Relaxed structures: P3121 Te(10-10) on P21/c As2S3(010)

2 cells of Te(10-10) on 1 of As2S3(010), with [1-210] along [100]; the film is strained by −3.5% and −4.8% in the plane and +6.0% along its normal. The learned potential PET-MAD placed the film on the substrate, for up to three pairs of terminations. DFT then relaxed up to 6 Å on each side of the interface, with the rest of the substrate held and the rest of the film rigid, and the same atoms of each slab alone.

The interface (As16S24Te36), relaxed in r2SCAN+rVV10:
76
Lattice="4.2578 0 0 -0.0884 11.4716 0 0 0 56" pbc="T T F"
S 0.107 9.723 6.786
S 0.158 4.653 6.881
As 1.598 11.314 7.462
As 1.663 3.079 7.562
S 2.47 7.175 7.786
S 0.378 1.438 8.508
As 3.77 5.612 8.822
As 3.75 8.818 8.764
S 2.23 10.385 9.411
S 2.284 4.006 9.536
S 2.025 7.484 11.593
S 2.08 1.14 11.773
As 0.55 5.888 12.323
As 0.57 2.692 12.447
S 3.926 10.07 12.591
S 1.842 4.334 13.426
As 2.655 8.428 13.57
As 2.724 0.152 13.694
S 4.164 6.875 14.244
S 4.198 1.748 14.424
S -0.028 9.724 16.398
S 0.005 4.596 16.578
As 1.446 11.32 17.128
As 1.515 3.043 17.252
S 2.328 7.137 17.395
S 0.243 1.402 18.231
As 3.599 8.779 18.374
As 3.619 5.584 18.498
S 2.09 10.332 19.049
S 2.145 3.988 19.228
S 1.87 7.461 21.29
S 1.921 1.106 21.383
As 0.399 5.864 22.002
As 0.409 2.652 22.056
S 3.759 10.028 22.253
S 1.69 4.292 23.051
As 2.55 0.14 23.328
As 2.497 8.412 23.271
S 4.046 1.709 24.033
S 4.022 6.849 23.952
Te 4.029 4.463 26.337
Te 4.025 10.136 26.285
Te 2.326 0.668 27.303
Te 2.225 6.407 27.377
Te 4.139 2.595 28.384
Te 4.065 8.336 28.42
Te 2.046 4.678 30.422
Te 2.002 10.424 30.432
Te 0.311 0.927 31.499
Te 0.267 6.663 31.499
Te 2.127 2.845 32.557
Te 2.082 8.581 32.557
Te -0.032 4.751 34.531
Te -0.076 10.486 34.531
Te 2.44 0.927 35.598
Te 2.396 6.663 35.598
Te -0.002 2.845 36.656
Te -0.046 8.581 36.656
Te 2.097 4.751 38.63
Te 2.053 10.486 38.63
Te 0.311 0.927 39.697
Te 0.267 6.663 39.697
Te 2.127 2.845 40.754
Te 2.082 8.581 40.754
Te -0.032 4.751 42.729
Te -0.076 10.486 42.729
Te 2.44 0.927 43.795
Te 2.396 6.663 43.795
Te 4.231 2.904 44.861
Te 4.187 8.639 44.861
Te 2.076 5.075 46.972
Te 2.032 10.811 46.972
Te 0.31 1.275 48.114
Te 0.266 7.01 48.114
Te 2.086 3.248 49.101
Te 2.042 8.984 49.101

The strained slab of P3121 Te(10-10) alone (Te36), relaxed in r2SCAN+rVV10:
36
Lattice="4.2578 0 0 -0.0884 11.4716 0 0 0 36" pbc="T T F"
Te 4.092 4.417 6.593
Te 4.049 10.152 6.593
Te 2.369 0.653 7.609
Te 2.324 6.389 7.609
Te 4.171 2.592 8.681
Te 4.127 8.327 8.681
Te 2.1 4.732 10.789
Te 2.056 10.469 10.789
Te 0.39 0.992 11.862
Te 0.346 6.728 11.862
Te 2.205 2.91 12.92
Te 2.161 8.646 12.92
Te 0.047 4.816 14.895
Te 0.003 10.552 14.895
Te 2.519 0.992 15.961
Te 2.475 6.728 15.961
Te 0.077 2.91 17.019
Te 0.032 8.646 17.019
Te 2.176 4.816 18.993
Te 2.132 10.552 18.993
Te 0.39 0.992 20.06
Te 0.346 6.728 20.06
Te 2.205 2.91 21.118
Te 2.161 8.646 21.118
Te 0.047 4.816 23.092
Te 0.003 10.552 23.092
Te 2.519 0.992 24.158
Te 2.475 6.728 24.158
Te 0.053 2.969 25.224
Te 0.008 8.705 25.224
Te 2.155 5.14 27.335
Te 2.111 10.876 27.335
Te 0.389 1.34 28.477
Te 0.344 7.076 28.477
Te 2.165 3.313 29.464
Te 2.121 9.049 29.464
